Relaxed structures from a DFT study of the aqueous equilibrium [Au(NH3)(H2O)]⁺ ⇌ [Au(NH3)(OH)] + H⁺

They can include metastable forms and fragments. Learned potentials proposed many of the starting structures.

A dissolved species (1 Au, 5 H, 1 N and 1 O atoms, charge +1, singlet), relaxed in B3LYP-D4 in a continuum of water:
8
pbc="F F F"
Au 0.25 0.154 -0.012
N -1.704 -0.393 -0.224
H -2.175 0.166 -0.944
H -1.794 -1.378 -0.494
H -2.224 -0.266 0.651
O 2.242 0.761 0.187
H 2.866 0.176 -0.279
H 2.54 0.781 1.115

A dissolved species (1 Au, 5 H, 1 N and 1 O atoms, charge +1, singlet), relaxed in B3LYP-D4 in a continuum of water:
8
pbc="F F F"
Au 0.043 0.269 -0.111
N 0.369 -1.529 0.795
H 0.764 -1.411 1.735
H 1.024 -2.108 0.258
H -0.502 -2.063 0.895
O -0.246 2.129 -1.024
H -0.51 2.058 -1.959
H -0.942 2.655 -0.59

A dissolved species with 12 outer waters (1 Au, 29 H, 1 N and 13 O atoms, charge +1, singlet), relaxed in B3LYP-D4 in a continuum of water:
44
pbc="F F F"
Au -0.467 1.57 0.185
N -2.474 1.413 0.489
H -2.954 1.229 -0.407
H -2.697 0.617 1.11
H -2.873 2.263 0.899
O 1.563 1.693 -0.183
H 1.812 1.037 -0.918
H 2.114 1.407 0.611
O 3.955 -1.143 -0.014
H 3.33 -1.882 0.174
H 3.76 -0.464 0.666
O -3.19 -1.113 1.827
H -3.452 -1.264 2.748
H -2.573 -1.856 1.596
O 2.223 -0.149 -1.909
H 2.943 -0.527 -1.341
H 1.472 -0.762 -1.767
O 4.646 3.258 1.548
H 4.631 3.838 2.324
H 4.051 3.692 0.887
O 3.217 0.975 1.733
H 2.88 0.816 2.628
H 3.79 1.787 1.788
O -1.88 -1.535 -2.937
H -2.554 -0.869 -2.645
H -1.501 -1.172 -3.752
O 2.903 4.16 -0.395
H 2.32 4.887 -0.129
H 2.33 3.362 -0.404
O -0.093 -1.657 -0.933
H -0.73 -1.63 -1.7
H -0.245 -0.819 -0.46
O -3.713 0.243 -1.939
H -4.304 -0.287 -1.343
H -4.302 0.676 -2.576
O -5.095 -1.254 -0.145
H -4.481 -1.211 0.63
H -5.929 -0.873 0.169
O -1.552 -3.115 0.969
H -0.921 -3.45 1.624
H -0.997 -2.674 0.285
O 2.035 -3.136 0.175
H 1.731 -3.407 1.054
H 1.269 -2.673 -0.226

A dissolved species (1 Au, 4 H, 1 N and 1 O atoms, singlet), relaxed in B3LYP-D4 in a continuum of water:
7
pbc="F F F"
Au 0.06 -0.097 -0.722
N 0.205 0.209 1.316
H -0.716 0.228 1.764
H 0.665 1.098 1.539
H 0.746 -0.531 1.775
O -0.015 -0.393 -2.714
H -0.945 -0.515 -2.957

A dissolved species with 12 outer waters (1 Au, 28 H, 1 N and 13 O atoms, singlet), relaxed in B3LYP-D4 in a continuum of water:
43
pbc="F F F"
Au -1.379 1.249 -1.294
N -1.873 2.314 0.39
H -2.595 3.026 0.251
H -1.02 2.77 0.739
H -2.19 1.662 1.121
O -0.734 0.105 -2.852
H -1.286 0.254 -3.635
O 3.755 -0.172 -0.641
H 3.743 -0.284 0.335
H 2.919 -0.602 -0.932
O 2.655 2.334 -1.172
H 2.189 2.127 -2.017
H 3.12 1.491 -0.951
O -3.448 -1.564 0.171
H -4.134 -0.931 -0.088
H -2.894 -1.08 0.838
O 0.729 -0.086 1.289
H 0.848 -0.444 0.376
H 0.814 0.893 1.191
O 0.142 -3.707 -1.17
H -0.039 -4.006 -0.266
H -0.7 -3.269 -1.472
O 1.039 2.653 0.978
H 1.622 2.601 0.172
H 1.591 3.049 1.668
O 1.244 -1.179 -1.242
H 0.959 -2.122 -1.177
H 0.648 -0.784 -1.91
O 1.467 1.563 -3.558
H 1.142 2.295 -4.103
H 0.657 1.032 -3.333
O -2.169 -1.279 4.579
H -2.109 -0.594 5.264
H -3.034 -1.694 4.729
O -1.985 -2.287 -2.069
H -1.532 -1.462 -2.366
H -2.509 -2.012 -1.279
O 3.322 -0.562 2.123
H 2.363 -0.404 1.938
H 3.591 0.176 2.691
O -1.94 -0.233 1.999
H -0.978 -0.244 1.774
H -2.012 -0.592 2.911
